Relaxed crystal structures

Li2CaSiS4 (I-42m), relaxed in r2SCAN:
{"group": "I-42m", "cell": {"a": 6.426, "c": 7.49}, "sites": [["Li", "4d", 0, 0.5, 0.25], ["Ca", "2a", 0, 0, 0], ["Si", "2b", 0, 0, 0.5], ["S", "8i", 0.1927, 0.1927, 0.3395]]}

CaHo2ZrN4 (Fmm2), relaxed in r2SCAN:
{"group": "Fmm2", "cell": {"a": 6.804, "b": 9.612, "c": 6.807}, "sites": [["Ca", "4a", 0, 0, 0], ["Ho", "8b", 0.25, 0.25, 0.2509], ["Zr", "4a", 0, 0, 0.48], ["N", "8c", 0, 0.2298, 0.5083], ["N", "8d", 0.2346, 0, 0.2701]]}

CaHo2ZrN4 (I-4m2), relaxed in r2SCAN:
{"group": "I-4m2", "cell": {"a": 4.781, "c": 9.595}, "sites": [["Zr", "2a", 0, 0, 0], ["Ho", "2b", 0, 0, 0.5], ["Ca", "2c", 0, 0.5, 0.25], ["Ho", "2d", 0, 0.5, 0.75], ["N", "4e", 0, 0, 0.232], ["N", "4f", 0, 0.5, 0.9942]]}

CaHo2ZrN4 (I4/mmm), relaxed in r2SCAN:
{"group": "I4/mmm", "cell": {"a": 4.768, "c": 9.662}, "sites": [["Ca", "2a", 0, 0, 0], ["Zr", "2b", 0, 0, 0.5], ["Ho", "4d", 0, 0.5, 0.25], ["N", "4c", 0, 0.5, 0], ["N", "4e", 0, 0, 0.272]]}

Li2CaGeO4 (I-42m), relaxed in r2SCAN:
{"group": "I-42m", "cell": {"a": 5.129, "c": 6.594}, "sites": [["Li", "4d", 0, 0.5, 0.25], ["Ca", "2a", 0, 0, 0], ["Ge", "2b", 0, 0, 0.5], ["O", "8i", 0.2025, 0.2025, 0.3509]]}

Sr3CaN2Cl2 (Cm), relaxed in r2SCAN:
{"group": "Cm", "cell": {"a": 14.054, "b": 3.825, "c": 6.629, "beta": 98.97}, "sites": [["Sr", "2a", 0, 0, 0], ["Sr", "2a", 0.1959, 0, 0.7326], ["Sr", "2a", 0.5031, 0, 0.4993], ["Ca", "2a", 0.6851, 0, 0.2241], ["N", "2a", 0.1004, 0, 0.3593], ["N", "2a", 0.5983, 0, 0.8719], ["Cl", "2a", 0.341, 0, 0.1231], ["Cl", "2a", 0.8459, 0, 0.6056]]}

CaNd2ZrN4 (Fmm2), relaxed in r2SCAN:
{"group": "Fmm2", "cell": {"a": 7.108, "b": 9.917, "c": 7.135}, "sites": [["Ca", "4a", 0, 0, 0], ["Nd", "8b", 0.25, 0.25, 0.2472], ["Zr", "4a", 0, 0, 0.4685], ["N", "8c", 0, 0.2236, 0.5072], ["N", "8d", 0.2253, 0, 0.2801]]}
